Relaxed structures: AlSb/GaSb on In0.33Al0.67Sb(110)

Each layer is strained to the substrate's lattice, and an alloy is one quasirandom cell.

Bulk AlSb, strained in its (110) plane (AlSb), relaxed in r2SCAN+rVV10:
{"group": "Imm2", "cell": {"a": 4.312, "b": 4.443, "c": 6.284}, "sites": [["Al", "2a", 0, 0, 0.2521], ["Sb", "2b", 0, 0.5, 0.4979]]}

Bulk GaSb, strained in its (110) plane (GaSb), relaxed in r2SCAN+rVV10:
{"group": "Imm2", "cell": {"a": 4.26, "b": 4.443, "c": 6.284}, "sites": [["Ga", "2a", 0, 0, 0.2526], ["Sb", "2b", 0, 0.5, 0.4974]]}

A superlattice of the two layers (8 Al, 8 Ga and 16 Sb atoms), relaxed in r2SCAN:
32
Lattice="4.4435 0 0 0 6.284 0 0 0 34.285" pbc="T T T"
Sb 2.222 4.726 1.078
Al 0 6.271 1.078
Sb 0 1.584 3.234
Al 2.222 3.129 3.234
Sb 2.222 4.726 5.39
Al 0 6.271 5.39
Sb 0 1.584 7.545
Al 2.222 3.129 7.545
Sb 2.222 4.726 9.701
Al 0 6.271 9.701
Sb 0 1.584 11.857
Al 2.222 3.129 11.857
Sb 2.222 4.726 14.013
Al 0 6.271 14.013
Sb 0 1.584 16.169
Al 2.222 3.129 16.169
Sb 2.222 4.73 18.312
Ga 0 6.267 18.312
Sb 0 1.588 20.441
Ga 2.222 3.125 20.441
Sb 2.222 4.73 22.571
Ga 0 6.267 22.571
Sb 0 1.588 24.701
Ga 2.222 3.125 24.701
Sb 2.222 4.73 26.831
Ga 0 6.267 26.831
Sb 0 1.588 28.961
Ga 2.222 3.125 28.961
Sb 2.222 4.73 31.09
Ga 0 6.267 31.09
Sb 0 1.588 33.22
Ga 2.222 3.125 33.22
